Relaxed surfaces of Sn4S7Ge4Se (Pm)

Miller indices refer to the conventional cell with roughly a = 4.3 Å, b = 7.7 Å, c = 10.9 Å, beta = 90.0°. A slab's termination, or an adsorbate's site, needn't be the most stable one. Unless it was free, the lattice is the bulk crystal's, which may come from another functional.

A (100) slab (12 Ge, 21 S, 3 Se and 12 Sn atoms), relaxed in r2SCAN+rVV10 with the first 20 atoms held:
48
Lattice="7.6031 0 0 0 10.8716 0 0 0 28.7388" pbc="T T F"
Sn 0 9.295 11.647
Sn 3.802 9.333 11.592
Sn 0 3.955 12.69
Sn 3.802 3.955 12.694
S 0 6.583 13.329
S 3.802 6.569 13.322
S 1.917 9.816 13.362
S 5.686 9.816 13.362
Ge 1.962 1.299 13.813
Ge 5.641 1.299 13.813
Ge 1.906 6.781 14.879
Ge 5.698 6.781 14.879
S 3.802 1.102 15.404
S 1.904 4.443 15.393
S 5.699 4.443 15.393
Se 0 1.172 15.474
Sn 3.802 9.337 16.045
Sn 0 9.299 16.099
Sn 0 3.959 17.142
Sn 3.802 3.959 17.146
Sn 0 8.723 7.572
Sn 3.802 8.709 7.561
S 0 6.532 8.916
S 3.802 6.52 8.91
S 1.909 9.742 9.016
S 5.694 9.742 9.016
Ge 1.98 1.324 9.331
Ge 5.623 1.324 9.331
Ge 1.906 6.738 10.487
Ge 5.697 6.738 10.487
S 3.802 1.115 10.921
S 1.904 4.412 10.937
S 5.699 4.412 10.937
Se 0 1.187 10.965
S 0 6.603 17.814
S 3.802 6.586 17.797
S 1.921 9.795 17.827
S 5.682 9.795 17.827
Ge 1.927 1.269 18.25
Ge 5.676 1.269 18.25
Ge 1.911 6.831 19.343
Ge 5.692 6.831 19.343
S 1.906 4.367 19.725
S 5.697 4.367 19.725
S 3.802 1.093 19.829
Se 0 1.035 19.971
Sn 3.802 3.306 21.155
Sn 0 3.432 21.223
